Relaxed structures from a DFT study of an adatom of Sn on free-standing monolayer SnS (puckered)

They can include metastable forms and reference structures, such as a clean host or a free molecule. Learned potentials proposed many of the starting structures, and made any amorphous part.

A slab (S50Sn51, charge +1, net moment 1 μB), relaxed in HSE06:
101
Lattice="19.8228 0 0 0 22.1929 0 0 0 19" pbc="T T F"
Sn 18.546 19.374 7.15
Sn 11.871 0.008 8.825
Sn 15.742 0.198 8.82
Sn 3.96 13.257 8.825
Sn 7.931 13.321 8.835
Sn 11.905 13.303 8.848
Sn 11.924 17.723 8.815
Sn 15.887 17.728 8.839
Sn 7.953 17.764 8.822
Sn 7.949 22.181 8.844
Sn 4.008 0.028 8.87
Sn 0.123 0.206 8.864
Sn 4.006 4.439 8.88
Sn 7.938 4.423 8.867
Sn 11.883 4.426 8.861
Sn 0.031 4.474 8.89
Sn 15.867 4.473 8.878
Sn 0.015 8.833 8.884
Sn 3.982 8.836 8.869
Sn 7.94 8.843 8.855
Sn 15.862 8.841 8.881
Sn 11.89 8.852 8.861
Sn 15.86 13.233 8.87
Sn 19.82 13.222 8.873
Sn 3.995 17.895 8.854
Sn 19.756 17.607 9.115
S 9.916 2.681 9.25
S 5.939 11.578 9.238
S 9.903 11.591 9.239
S 9.935 16.011 9.212
S 13.913 15.972 9.215
S 1.913 16.103 9.201
S 5.913 16.086 9.202
S 5.955 20.436 9.241
S 9.926 20.44 9.22
S 1.982 20.518 9.249
S 13.904 20.508 9.181
S 2.009 2.71 9.293
S 5.964 2.68 9.272
S 13.896 2.691 9.256
S 17.858 2.733 9.257
S 2.002 7.104 9.283
S 5.966 7.109 9.267
S 9.916 7.109 9.26
S 13.87 7.119 9.269
S 17.849 7.102 9.284
S 1.992 11.52 9.265
S 13.878 11.538 9.258
S 17.852 11.507 9.28
S 17.844 15.938 9.313
S 17.879 20.683 9.265
S 15.878 0.503 11.349
S 3.938 13.843 11.329
S 11.945 18.238 11.33
S 15.913 18.29 11.345
S 7.947 0.445 11.372
S 0.035 0.549 11.413
S 3.986 0.466 11.404
S 11.905 0.465 11.358
S 0.019 4.903 11.421
S 3.996 4.904 11.406
S 7.946 4.891 11.395
S 11.898 4.883 11.387
S 15.853 4.909 11.407
S 0.019 9.311 11.412
S 3.99 9.328 11.393
S 15.855 9.319 11.408
S 7.929 9.358 11.375
S 11.875 9.35 11.383
S 15.854 13.731 11.398
S 0.016 13.759 11.399
S 7.911 13.842 11.351
S 11.904 13.793 11.372
S 7.954 18.222 11.352
S 3.946 18.291 11.383
S 19.787 18.307 11.482
Sn 9.914 15.548 11.743
Sn 13.874 15.509 11.748
Sn 5.941 15.586 11.724
Sn 9.945 19.955 11.745
Sn 13.887 20.016 11.708
Sn 5.986 2.198 11.795
Sn 9.921 2.192 11.775
Sn 13.868 2.215 11.785
Sn 2.032 2.256 11.827
Sn 17.855 2.27 11.783
Sn 2.014 6.638 11.812
Sn 5.976 6.639 11.797
Sn 9.92 6.625 11.787
Sn 13.865 6.637 11.795
Sn 17.847 6.638 11.812
Sn 2.002 11.045 11.796
Sn 17.846 11.028 11.81
Sn 5.956 11.08 11.767
Sn 9.906 11.097 11.764
Sn 13.866 11.063 11.79
Sn 1.977 15.519 11.761
Sn 5.991 19.976 11.773
Sn 17.819 20.013 11.815
Sn 2.038 20.104 11.769
Sn 17.819 15.413 11.85

A slab (S50Sn51, charge +1, net moment 1 μB), relaxed in HSE06:
101
Lattice="19.8228 0 0 0 22.1929 0 0 0 19" pbc="T T F"
Sn 7.894 0.001 7.246
Sn 11.849 0.023 7.224
Sn 0.019 0.06 7.18
Sn 15.799 0.151 7.229
Sn 7.917 4.433 7.221
Sn 11.852 4.439 7.203
Sn 3.969 4.457 7.212
Sn 15.808 4.497 7.175
Sn 19.806 4.509 7.216
Sn 3.972 8.879 7.209
Sn 7.918 8.866 7.216
Sn 11.862 8.88 7.208
Sn 15.824 8.879 7.195
Sn 19.812 8.88 7.194
Sn 3.97 13.302 7.217
Sn 7.929 13.338 7.242
Sn 11.881 13.32 7.24
Sn 15.836 13.284 7.213
Sn 19.814 13.267 7.199
Sn 0.016 17.652 7.15
Sn 15.859 17.756 7.242
Sn 3.95 0.062 7.282
Sn 3.961 17.75 7.254
Sn 7.923 17.785 7.258
Sn 11.896 17.822 7.277
S 17.872 20.547 7.519
S 1.96 2.743 7.647
S 5.933 2.706 7.634
S 9.891 2.686 7.623
S 13.853 2.707 7.595
S 17.803 2.788 7.586
S 5.94 7.124 7.613
S 9.893 7.132 7.606
S 13.841 7.145 7.598
S 17.818 7.144 7.584
S 1.984 7.15 7.596
S 1.982 11.558 7.6
S 5.961 11.59 7.624
S 9.907 11.598 7.632
S 13.847 11.568 7.616
S 17.818 11.551 7.598
S 1.983 15.973 7.609
S 5.932 16.034 7.633
S 17.82 15.997 7.606
S 1.925 20.528 7.645
S 9.886 20.462 7.643
S 13.892 20.529 7.616
S 9.926 16.079 7.653
S 13.899 16.08 7.676
S 5.895 20.478 7.663
S 15.855 0.565 9.749
S 19.785 0.726 9.73
S 3.942 4.928 9.741
S 7.922 4.919 9.747
S 11.874 4.917 9.726
S 15.829 4.947 9.709
S 19.804 4.97 9.742
S 7.921 9.347 9.744
S 11.87 9.348 9.739
S 15.835 9.343 9.725
S 19.811 9.34 9.723
S 3.967 9.357 9.736
S 19.808 13.748 9.728
S 3.959 13.778 9.748
S 15.846 13.762 9.743
S 19.816 18.183 9.686
S 7.912 0.487 9.772
S 11.883 0.485 9.756
S 3.935 0.554 9.809
S 7.932 13.832 9.767
S 11.896 13.819 9.769
S 3.923 18.223 9.786
S 7.903 18.254 9.787
S 11.923 18.326 9.797
S 15.921 18.342 9.801
Sn 17.902 19.847 9.885
Sn 13.831 2.269 10.128
Sn 17.719 2.441 10.135
Sn 1.971 6.71 10.124
Sn 5.955 6.664 10.139
Sn 9.9 6.659 10.133
Sn 13.831 6.676 10.123
Sn 17.807 6.71 10.114
Sn 1.976 11.079 10.127
Sn 5.947 11.09 10.145
Sn 13.855 11.074 10.14
Sn 17.822 11.071 10.126
Sn 1.977 15.474 10.136
Sn 17.84 15.464 10.133
Sn 13.842 20.134 10.145
Sn 5.966 2.248 10.167
Sn 9.887 2.228 10.151
Sn 2.097 2.435 10.176
Sn 9.896 11.081 10.152
Sn 5.932 15.543 10.157
Sn 13.876 15.497 10.181
Sn 9.905 15.563 10.169
Sn 1.952 19.974 10.154
Sn 5.917 19.971 10.18
Sn 9.886 20.006 10.174
Sn 19.1 21.623 11.85

A slab (S50Sn51), relaxed in HSE06:
101
Lattice="19.8228 0 0 0 22.1929 0 0 0 19" pbc="T T F"
Sn 3.981 8.824 7.133
Sn 7.947 8.847 7.128
Sn 7.989 4.377 7.239
Sn 4.025 4.47 7.184
Sn 11.894 8.854 7.177
Sn 15.836 8.872 7.205
Sn 19.808 8.859 7.18
Sn 7.886 13.242 7.154
Sn 3.942 13.27 7.184
Sn 11.825 13.276 7.17
Sn 15.832 13.326 7.247
Sn 19.808 13.299 7.233
Sn 7.993 0.003 7.349
Sn 11.934 4.365 7.291
Sn 15.837 4.413 7.297
Sn 0.011 4.483 7.268
Sn 11.84 17.707 7.338
Sn 3.921 17.799 7.349
Sn 19.75 0.004 7.359
Sn 3.977 0.12 7.366
Sn 15.732 17.606 7.416
Sn 19.733 17.728 7.428
Sn 7.888 17.824 7.351
S 5.955 7.094 7.537
S 5.906 11.52 7.525
S 9.812 11.476 7.504
Sn 12.016 22.119 7.471
S 5.975 2.668 7.649
S 1.972 7.113 7.556
S 9.929 7.117 7.56
S 13.876 7.123 7.615
S 17.819 7.136 7.603
S 1.973 11.539 7.558
S 13.854 11.584 7.566
S 17.831 11.571 7.594
S 13.735 15.837 7.601
Sn 15.957 22.14 7.624
S 9.957 2.631 7.708
S 2.028 2.794 7.662
S 17.825 15.936 7.721
S 1.958 16.048 7.704
S 9.831 16.038 7.659
S 5.887 16.089 7.686
S 1.91 20.51 7.698
S 5.922 20.53 7.727
S 13.901 2.656 7.785
S 17.844 2.744 7.76
S 9.959 20.439 7.78
S 13.994 20.388 7.956
S 17.968 20.516 8.204
S 7.898 9.303 9.644
S 7.952 4.939 9.733
S 4.004 4.979 9.698
S -0.001 9.335 9.7
S 3.961 9.307 9.651
S 11.874 9.37 9.689
S 15.835 9.377 9.718
S 11.733 13.615 9.676
S 3.966 13.707 9.711
S 7.856 13.717 9.684
S 0.103 0.867 9.816
S 0.017 5.006 9.778
S 11.887 4.957 9.785
S 15.863 4.967 9.807
S 0.023 13.705 9.766
S 15.835 13.739 9.785
S 7.948 0.482 9.869
S 3.968 0.58 9.87
S 15.606 17.694 9.932
S 11.848 18.114 9.884
S 3.914 18.33 9.907
S 7.872 18.281 9.878
S 11.92 0.477 9.97
Sn 9.89 11.109 10.047
S 0.051 18.052 10.003
S 15.907 0.622 10.095
Sn 2.028 6.736 10.095
Sn 5.998 6.717 10.075
Sn 9.906 6.704 10.098
Sn 13.848 6.708 10.146
Sn 17.846 6.746 10.136
Sn 5.946 11.031 10.056
Sn 1.992 11.058 10.079
Sn 13.834 11.128 10.093
Sn 17.831 11.084 10.111
Sn 1.883 19.821 10.079
Sn 9.946 2.218 10.246
Sn 5.996 2.272 10.191
Sn 2.139 2.51 10.226
Sn 1.978 15.417 10.201
Sn 5.924 15.431 10.162
Sn 9.882 15.389 10.151
Sn 17.812 15.429 10.233
Sn 13.862 15.536 10.172
Sn 5.965 20.098 10.249
Sn 13.854 2.269 10.334
Sn 17.754 2.516 10.301
Sn 9.926 19.916 10.289
Sn 13.951 19.656 10.415
Sn 18.033 19.912 10.725
Sn 0.466 21.59 11.872

A slab (S50Sn51), relaxed in HSE06:
101
Lattice="19.8228 0 0 0 22.1929 0 0 0 19" pbc="T T F"
Sn 3.992 8.841 7.137
Sn 7.953 8.864 7.135
Sn 7.994 4.388 7.237
Sn 4.034 4.481 7.181
Sn 11.895 8.872 7.176
Sn 15.84 8.89 7.198
Sn 19.818 8.876 7.176
Sn 3.952 13.288 7.207
Sn 7.89 13.26 7.178
Sn 11.828 13.291 7.186
Sn 19.818 13.312 7.246
Sn 19.759 0.008 7.346
Sn 11.937 4.378 7.28
Sn 15.844 4.424 7.278
Sn 0.021 4.493 7.253
Sn 15.836 13.338 7.256
Sn 7.996 0.01 7.357
Sn 3.984 0.126 7.371
Sn 15.742 17.607 7.426
Sn 11.845 17.716 7.352
Sn 19.736 17.732 7.446
Sn 3.923 17.805 7.369
Sn 7.893 17.835 7.375
S 1.982 7.129 7.55
S 5.962 7.106 7.538
S 5.914 11.536 7.546
S 9.814 11.489 7.52
Sn 12.02 22.126 7.47
S 5.982 2.678 7.647
S 2.037 2.804 7.649
S 9.934 7.132 7.557
S 13.88 7.141 7.603
S 17.827 7.153 7.588
S 1.985 11.553 7.571
S 13.856 11.596 7.574
S 17.839 11.584 7.6
S 13.739 15.843 7.615
Sn 15.962 22.144 7.614
S 9.961 2.642 7.703
S 17.852 2.755 7.738
S 17.832 15.936 7.736
S 9.835 16.049 7.685
S 1.962 16.055 7.726
S 5.891 16.101 7.715
S 1.917 20.517 7.698
S 5.927 20.536 7.741
S 13.906 2.669 7.767
S 9.964 20.447 7.788
S 14.002 20.396 7.953
S 17.976 20.527 8.203
S 7.961 4.95 9.731
S 4.008 4.987 9.694
S 0.005 9.342 9.698
S 3.968 9.313 9.659
S 7.904 9.308 9.654
S 11.881 9.376 9.692
S 15.842 9.384 9.713
S 11.741 13.623 9.694
S 3.971 13.718 9.735
S 7.863 13.728 9.711
S 0.109 0.875 9.796
S 0.022 5.016 9.762
S 11.897 4.969 9.774
S 15.872 4.976 9.788
S 0.029 13.711 9.782
S 15.837 13.744 9.796
S 7.956 0.499 9.875
S 3.97 0.594 9.873
S 15.618 17.704 9.939
S 11.86 18.131 9.897
S 3.912 18.348 9.928
S 7.879 18.297 9.9
S 11.931 0.493 9.967
S 0.046 18.063 10.02
S 15.914 0.64 10.082
Sn 2.033 6.747 10.087
Sn 6.005 6.727 10.074
Sn 9.916 6.715 10.094
Sn 13.858 6.721 10.132
Sn 17.851 6.758 10.119
Sn 5.953 11.036 10.073
Sn 1.999 11.064 10.09
Sn 9.898 11.116 10.06
Sn 13.841 11.134 10.099
Sn 17.838 11.09 10.114
Sn 1.874 19.83 10.082
Sn 9.956 2.235 10.242
Sn 6 2.285 10.19
Sn 2.137 2.524 10.214
Sn 1.981 15.424 10.223
Sn 5.928 15.442 10.192
Sn 9.891 15.397 10.176
Sn 17.816 15.431 10.249
Sn 13.868 15.545 10.187
Sn 13.864 2.289 10.318
Sn 17.765 2.53 10.281
Sn 9.937 19.931 10.299
Sn 5.968 20.112 10.266
Sn 13.968 19.669 10.417
Sn 18.029 19.931 10.727
Sn 0.467 21.612 11.865

A slab (S50Sn51), relaxed in HSE06:
101
Lattice="19.8228 0 0 0 22.1929 0 0 0 19" pbc="T T F"
Sn 18.333 19.394 7.119
Sn 16.073 17.699 8.25
Sn 11.964 17.452 8.575
Sn 11.878 0.067 8.662
Sn 15.78 0.311 8.692
Sn 7.949 17.711 8.705
Sn 3.992 17.891 8.741
Sn 7.972 0.018 8.751
Sn 4.024 0.071 8.806
Sn 0.166 0.307 8.769
Sn 0.008 13.205 8.792
Sn 3.952 13.22 8.835
Sn 7.908 13.182 8.847
Sn 15.839 13.221 8.759
Sn 11.888 13.336 8.823
Sn 0.055 4.533 8.91
Sn 4.025 4.517 8.93
Sn 7.934 4.502 8.908
Sn 11.876 4.505 8.859
Sn 15.874 4.543 8.868
Sn 0.02 8.852 8.925
Sn 11.862 8.92 8.911
Sn 15.858 8.877 8.893
Sn 19.736 17.615 8.91
S 13.931 20.611 8.892
Sn 3.974 8.826 8.951
Sn 7.918 8.904 8.96
S 17.91 15.844 8.98
S 9.944 20.468 9.024
S 13.633 15.501 9.055
S 9.868 15.908 9.111
S 1.946 16.123 9.082
S 5.897 16.074 9.115
S 5.975 20.475 9.126
S 1.996 20.572 9.122
S 9.915 2.754 9.218
S 13.892 2.762 9.193
S 17.866 2.802 9.221
S 13.86 11.537 9.212
S 17.872 11.498 9.23
S 17.954 20.856 9.177
S 5.98 2.739 9.27
S 2.031 2.778 9.304
S 17.848 7.13 9.306
S 9.903 7.164 9.319
S 13.861 7.17 9.288
S 9.765 11.415 9.324
S 1.994 11.496 9.291
S 5.884 11.506 9.318
S 1.988 7.101 9.357
S 5.928 7.099 9.365
S 15.997 18.306 10.772
S 12.017 18.185 11.034
S 11.928 0.448 11.211
S 15.873 0.533 11.233
S 7.983 18.234 11.212
S 7.983 0.428 11.289
S 4.002 0.464 11.349
S 0.056 0.589 11.335
S 15.852 13.739 11.268
S 7.855 13.833 11.337
S 19.808 13.841 11.286
S 3.913 13.883 11.309
S 3.949 18.325 11.263
S 19.762 18.306 11.291
S 7.957 4.912 11.448
S 11.905 4.916 11.391
S 15.846 4.929 11.402
S 19.821 4.907 11.45
S 19.82 9.336 11.446
S 11.882 9.383 11.437
S 15.857 9.37 11.408
S 11.765 13.641 11.393
Sn 13.986 19.93 11.361
S 3.983 4.892 11.469
S 3.934 9.316 11.481
S 7.843 9.276 11.502
Sn 10.039 19.916 11.523
Sn 13.761 15.414 11.57
Sn 17.761 15.526 11.556
Sn 1.946 15.593 11.641
Sn 5.913 15.62 11.642
Sn 6.018 19.991 11.646
Sn 17.774 19.986 11.63
Sn 2.005 20.109 11.626
Sn 9.962 2.157 11.711
Sn 13.867 2.202 11.702
Sn 17.86 2.273 11.73
Sn 9.865 15.505 11.658
Sn 6.015 2.171 11.763
Sn 2.051 2.264 11.817
Sn 9.923 6.646 11.831
Sn 13.864 6.665 11.801
Sn 17.835 6.652 11.826
Sn 5.913 11.038 11.85
Sn 1.968 11.066 11.819
Sn 9.856 11.077 11.83
Sn 13.859 11.127 11.751
Sn 17.834 11.098 11.765
Sn 2.008 6.618 11.875
Sn 5.976 6.643 11.881

A slab (S50Sn51, charge -1, net moment 1 μB), relaxed in HSE06:
101
Lattice="19.8228 0 0 0 22.1929 0 0 0 19" pbc="T T F"
Sn 17.523 19.336 6.993
Sn 15.044 18.491 8.307
Sn 12.188 17.436 8.353
Sn 19.661 17.413 8.459
Sn 7.989 17.451 8.645
Sn 4.013 0.055 8.709
Sn 7.883 0.061 8.694
Sn 11.77 0.237 8.67
Sn 0.163 0.294 8.691
Sn 15.864 0.479 8.721
Sn 15.839 13.17 8.75
Sn 3.948 17.535 8.665
Sn 11.871 13.274 8.828
Sn 0.05 4.587 8.946
Sn 11.863 4.575 8.929
Sn 15.871 4.619 8.933
Sn 19.794 13.284 8.85
S 13.665 15.381 8.937
S 17.948 15.574 8.908
S 1.981 20.574 8.934
S 9.91 20.578 8.907
Sn 7.908 4.547 8.965
Sn 3.992 4.558 8.976
Sn 0.026 8.908 9.02
Sn 11.854 8.924 9.014
Sn 15.854 8.899 8.974
Sn 3.955 13.139 8.976
Sn 7.92 13.138 8.98
S 5.95 20.471 9
S 13.974 20.813 9.046
S 17.85 20.848 9.028
Sn 3.977 8.881 9.085
Sn 7.91 8.91 9.088
S 9.819 15.674 9.142
S 2.051 15.772 9.118
S 9.915 2.767 9.23
S 13.883 2.835 9.236
S 5.932 15.862 9.172
S 1.995 2.782 9.272
S 5.948 2.785 9.272
S 17.858 2.854 9.256
S 13.842 11.459 9.273
S 17.867 11.474 9.292
S 1.979 7.131 9.439
S 9.901 7.142 9.42
S 17.848 7.148 9.376
S 13.862 7.16 9.368
S 9.779 11.343 9.445
S 2.025 11.416 9.426
S 5.928 7.077 9.458
S 5.914 11.391 9.501
S 15.779 18.303 10.741
S 12.017 18.233 10.808
S 19.698 18.233 10.888
S 3.916 18.24 11.123
S 7.986 18.21 11.093
S 7.935 0.424 11.244
S 0.005 0.511 11.239
S 11.913 0.485 11.207
S 15.847 13.722 11.25
S 3.97 0.418 11.26
S 15.884 0.607 11.272
S 11.811 13.62 11.392
S 0.014 13.732 11.384
Sn 17.829 15.504 11.433
Sn 1.894 19.944 11.407
Sn 10.006 19.892 11.371
Sn 17.758 19.877 11.434
S 3.942 4.86 11.521
S 7.954 4.862 11.508
S 11.9 4.903 11.464
S 15.854 4.926 11.471
S 19.819 4.911 11.484
S 11.9 9.332 11.544
S 15.856 9.347 11.488
S 19.798 9.328 11.548
S 7.863 13.717 11.493
S 3.967 13.76 11.478
Sn 13.802 15.418 11.463
Sn 5.966 19.92 11.495
Sn 13.864 19.947 11.506
S 3.946 9.227 11.633
S 7.886 9.2 11.642
Sn 5.952 2.129 11.742
Sn 9.898 2.158 11.716
Sn 13.858 2.26 11.731
Sn 9.873 15.439 11.66
Sn 1.977 15.501 11.656
Sn 5.932 15.508 11.722
Sn 2.016 2.173 11.755
Sn 17.888 2.278 11.753
Sn 13.866 11.122 11.806
Sn 17.827 11.116 11.821
Sn 1.997 6.621 11.942
Sn 9.901 6.624 11.92
Sn 13.863 6.666 11.875
Sn 17.848 6.666 11.885
Sn 1.98 11.037 11.928
Sn 9.873 11.022 11.942
Sn 5.947 6.596 11.954
Sn 5.929 10.963 12.007

A slab (S50Sn51, charge -1, net moment 1 μB), relaxed in HSE06:
101
Lattice="19.8228 0 0 0 22.1929 0 0 0 19" pbc="T T F"
Sn 17.865 19.676 6.974
Sn 16.069 17.632 8.254
Sn 19.642 17.627 8.26
Sn 3.948 17.484 8.645
Sn 11.945 17.482 8.645
Sn 0.137 0.363 8.742
Sn 15.752 0.367 8.741
Sn 7.945 0.03 8.799
Sn 4.032 0.099 8.755
Sn 11.859 0.103 8.756
Sn 0.042 13.204 8.788
Sn 15.845 13.206 8.79
S 17.853 15.755 8.8
Sn 7.947 17.651 8.754
S 1.988 20.644 8.938
S 13.902 20.648 8.939
Sn 0.044 4.577 9.001
Sn 4.029 4.565 9.035
Sn 11.862 4.567 9.037
Sn 15.849 4.579 9.001
Sn 0.032 8.889 9.031
Sn 15.859 8.889 9.032
Sn 7.946 13.086 9.007
Sn 3.986 13.314 8.958
Sn 11.905 13.313 8.958
Sn 7.945 4.561 9.067
Sn 4.009 8.904 9.1
Sn 11.881 8.904 9.102
S 2.229 15.575 9.087
S 13.66 15.569 9.089
S 5.964 20.487 9.069
S 9.928 20.489 9.069
Sn 7.945 8.942 9.164
S 6.001 15.91 9.195
S 9.891 15.909 9.195
S 17.856 20.956 9.173
S 2.026 2.814 9.335
S 13.866 2.816 9.336
S 17.858 2.845 9.297
S 17.856 11.489 9.278
S 5.986 2.796 9.356
S 9.904 2.797 9.356
S 17.858 7.157 9.42
S 2.033 11.528 9.353
S 13.857 11.525 9.352
S 9.942 7.149 9.526
S 2.009 7.154 9.467
S 5.948 7.151 9.525
S 13.882 7.154 9.468
S 6.019 11.388 9.519
S 9.87 11.385 9.52
S 15.975 18.272 10.742
S 19.738 18.268 10.745
S 3.892 18.222 11.1
S 12.002 18.222 11.098
S 7.947 18.242 11.235
S 3.978 0.439 11.311
S 7.946 0.405 11.346
S 11.913 0.444 11.311
S 0.045 0.558 11.309
S 15.849 0.558 11.307
S 15.906 13.812 11.273
S 19.805 13.816 11.27
Sn 17.854 15.622 11.395
Sn 1.894 19.946 11.387
Sn 13.998 19.946 11.387
S 0.013 4.925 11.54
S 15.88 4.926 11.541
S 0.007 9.391 11.537
S 15.883 9.391 11.538
S 4.055 13.72 11.504
S 11.833 13.715 11.504
S 7.944 13.81 11.484
Sn 17.857 19.87 11.528
S 3.973 4.908 11.575
S 7.944 4.925 11.614
S 11.919 4.906 11.577
S 3.938 9.365 11.63
S 11.951 9.364 11.632
Sn 2.04 15.491 11.599
Sn 13.847 15.485 11.602
Sn 5.901 19.933 11.563
Sn 9.993 19.932 11.562
S 7.945 9.225 11.717
Sn 5.971 15.541 11.746
Sn 9.917 15.537 11.746
Sn 5.965 2.126 11.818
Sn 9.925 2.129 11.819
Sn 2.038 2.207 11.824
Sn 13.856 2.208 11.825
Sn 17.857 2.243 11.786
Sn 17.857 11.168 11.818
Sn 17.858 6.665 11.934
Sn 1.982 11.144 11.885
Sn 13.907 11.142 11.884
Sn 2.009 6.646 11.972
Sn 5.966 6.65 12.026
Sn 9.924 6.648 12.026
Sn 13.883 6.645 11.973
Sn 5.973 11.034 12.023
Sn 9.917 11.034 12.025

A slab (S50Sn51, charge -1, net moment 1 μB), relaxed in HSE06:
101
Lattice="19.8228 0 0 0 22.1929 0 0 0 19" pbc="T T F"
Sn 3.973 8.86 7.031
Sn 7.932 8.864 6.975
Sn 11.89 8.864 6.975
Sn 15.85 8.861 7.031
Sn 7.939 13.249 6.975
Sn 11.884 13.248 6.973
Sn 0.001 8.879 7.069
Sn 3.949 13.354 7.112
Sn 15.873 13.353 7.112
Sn 7.929 4.343 7.178
Sn 11.894 4.345 7.178
Sn 4.001 4.423 7.177
Sn 15.822 4.424 7.177
Sn 0.001 4.46 7.221
Sn 0.001 13.382 7.18
Sn 7.939 17.751 7.246
Sn 11.885 17.751 7.246
S 9.911 11.441 7.283
S 5.938 7.122 7.424
S 9.911 7.14 7.385
S 13.886 7.123 7.424
S 5.906 11.578 7.369
S 13.917 11.576 7.368
Sn 4.006 17.706 7.392
Sn 15.817 17.702 7.392
Sn 11.959 22.15 7.429
Sn 7.867 22.151 7.428
S 1.978 7.139 7.464
S 17.846 7.14 7.464
S 1.974 11.604 7.463
S 17.85 11.604 7.462
S 6.02 15.935 7.492
S 13.803 15.932 7.492
S 9.912 16.022 7.509
Sn 0.002 22.082 7.474
S 9.912 2.623 7.649
Sn -0.002 17.835 7.593
Sn 3.858 22.16 7.611
Sn 15.965 22.163 7.609
S 5.943 2.656 7.688
S 13.88 2.658 7.688
S 2.01 2.772 7.693
S 17.814 2.773 7.693
S 1.95 16.03 7.722
S 17.871 16.026 7.722
S 9.912 20.458 7.753
S 5.858 20.439 7.89
S 13.967 20.438 7.89
S 1.882 20.479 8.256
S 17.941 20.484 8.252
S 3.976 9.369 9.535
S 7.915 9.365 9.475
S 11.907 9.365 9.475
S 15.848 9.37 9.536
S 7.985 13.604 9.478
S 11.838 13.602 9.477
S 7.952 5.008 9.642
S 11.871 5.01 9.642
S 0 9.373 9.582
S 4.001 13.744 9.643
S 15.821 13.741 9.643
S 3.992 5.028 9.668
S 15.832 5.029 9.667
S 0 5.059 9.71
S 0.001 13.708 9.719
S 0 0.971 9.831
Sn 9.911 11.162 9.836
S 7.967 18.126 9.795
S 11.858 18.127 9.796
S 7.932 0.507 9.923
S 11.892 0.507 9.923
Sn 9.911 6.774 9.932
Sn 5.978 11.12 9.9
Sn 13.845 11.12 9.9
S 4.194 17.797 9.905
S 15.63 17.792 9.905
Sn 2.011 6.792 10.004
Sn 5.996 6.78 9.963
Sn 13.827 6.781 9.963
Sn 17.813 6.792 10.004
Sn 1.999 11.104 9.97
Sn 17.825 11.105 9.969
Sn 9.912 15.301 9.989
Sn 5.951 15.533 10.038
Sn 13.871 15.531 10.038
S 3.957 0.664 10.06
S 15.867 0.666 10.059
Sn 9.912 2.245 10.195
Sn 6 2.312 10.243
Sn 13.823 2.314 10.242
Sn 2.011 15.423 10.206
Sn 17.811 15.42 10.206
S 19.817 17.965 10.188
Sn 9.913 19.869 10.235
Sn 2.106 2.574 10.258
Sn 17.717 2.576 10.257
Sn 5.918 19.704 10.345
Sn 13.909 19.702 10.345
Sn 1.786 19.83 10.74
Sn 18.029 19.836 10.737
Sn -0.001 21.876 12.027

A slab (S50Sn51), relaxed in HSE06:
101
Lattice="19.8228 0 0 0 22.1929 0 0 0 19" pbc="T T F"
Sn 18.271 19.403 7.127
Sn 16.017 17.736 8.3
Sn 11.977 17.436 8.543
Sn 7.957 0.014 8.742
Sn 11.869 0.068 8.663
Sn 15.765 0.321 8.708
Sn 15.822 13.197 8.734
Sn 7.937 17.706 8.672
Sn 3.966 17.889 8.717
Sn 4.003 0.068 8.799
Sn 0.149 0.312 8.772
Sn 3.929 13.219 8.801
Sn 7.893 13.167 8.812
Sn 19.804 13.2 8.774
Sn 11.872 13.312 8.788
Sn 0.037 4.528 8.914
Sn 4.009 4.507 8.927
Sn 7.915 4.495 8.904
Sn 11.857 4.502 8.863
Sn 15.854 4.539 8.876
Sn 0.001 8.84 8.914
Sn 3.954 8.813 8.934
Sn 7.898 8.894 8.944
Sn 11.841 8.907 8.899
Sn 15.839 8.864 8.885
Sn 19.692 17.618 8.898
S 13.922 20.615 8.906
S 13.62 15.457 9.011
S 17.859 15.854 8.973
S 9.934 20.465 9.006
S 9.864 15.906 9.07
S 1.906 16.128 9.057
S 5.879 16.073 9.08
S 5.956 20.469 9.106
S 1.974 20.569 9.114
S 9.895 2.749 9.217
S 13.872 2.76 9.206
S 17.848 2.798 9.234
S 13.842 11.513 9.192
S 17.857 11.48 9.214
S 17.935 20.865 9.191
S 5.963 2.727 9.267
S 2.014 2.771 9.307
S 1.97 7.089 9.349
S 17.83 7.118 9.305
S 9.881 7.153 9.312
S 13.843 7.159 9.287
S 9.739 11.392 9.301
S 1.969 11.498 9.262
S 5.862 11.504 9.284
S 5.905 7.089 9.356
S 15.984 18.324 10.821
S 12.013 18.164 11.005
S 11.905 0.446 11.215
S 15.834 13.716 11.242
S 7.97 18.221 11.182
S 3.931 18.313 11.24
S 7.966 0.411 11.283
S 3.986 0.451 11.343
S 15.854 0.535 11.251
S 0.042 0.586 11.338
S 7.841 13.832 11.298
S 19.786 13.839 11.266
S 3.893 13.885 11.274
S 19.739 18.296 11.283
S 7.934 4.907 11.443
S 11.881 4.914 11.395
S 15.828 4.928 11.41
S 19.807 9.331 11.433
S 11.859 9.375 11.423
S 15.839 9.362 11.399
S 11.744 13.626 11.357
Sn 13.958 19.932 11.376
S 3.966 4.882 11.465
S 19.806 4.904 11.454
S 3.913 9.322 11.46
S 7.815 9.271 11.485
Sn 13.744 15.389 11.529
Sn 17.736 15.513 11.546
Sn 10.032 19.892 11.499
Sn 9.852 15.502 11.618
Sn 1.926 15.594 11.614
Sn 5.898 15.617 11.608
Sn 6.003 19.978 11.623
Sn 17.775 20.001 11.649
Sn 1.987 20.094 11.615
Sn 9.937 2.149 11.71
Sn 13.842 2.2 11.714
Sn 17.847 2.272 11.743
Sn 13.837 11.118 11.734
Sn 6 2.155 11.759
Sn 2.042 2.256 11.819
Sn 9.898 6.645 11.826
Sn 17.819 6.65 11.827
Sn 13.842 6.664 11.802
Sn 5.892 11.044 11.819
Sn 1.949 11.071 11.793
Sn 9.829 11.069 11.809
Sn 17.818 11.09 11.751
Sn 1.995 6.614 11.869
Sn 5.955 6.637 11.873
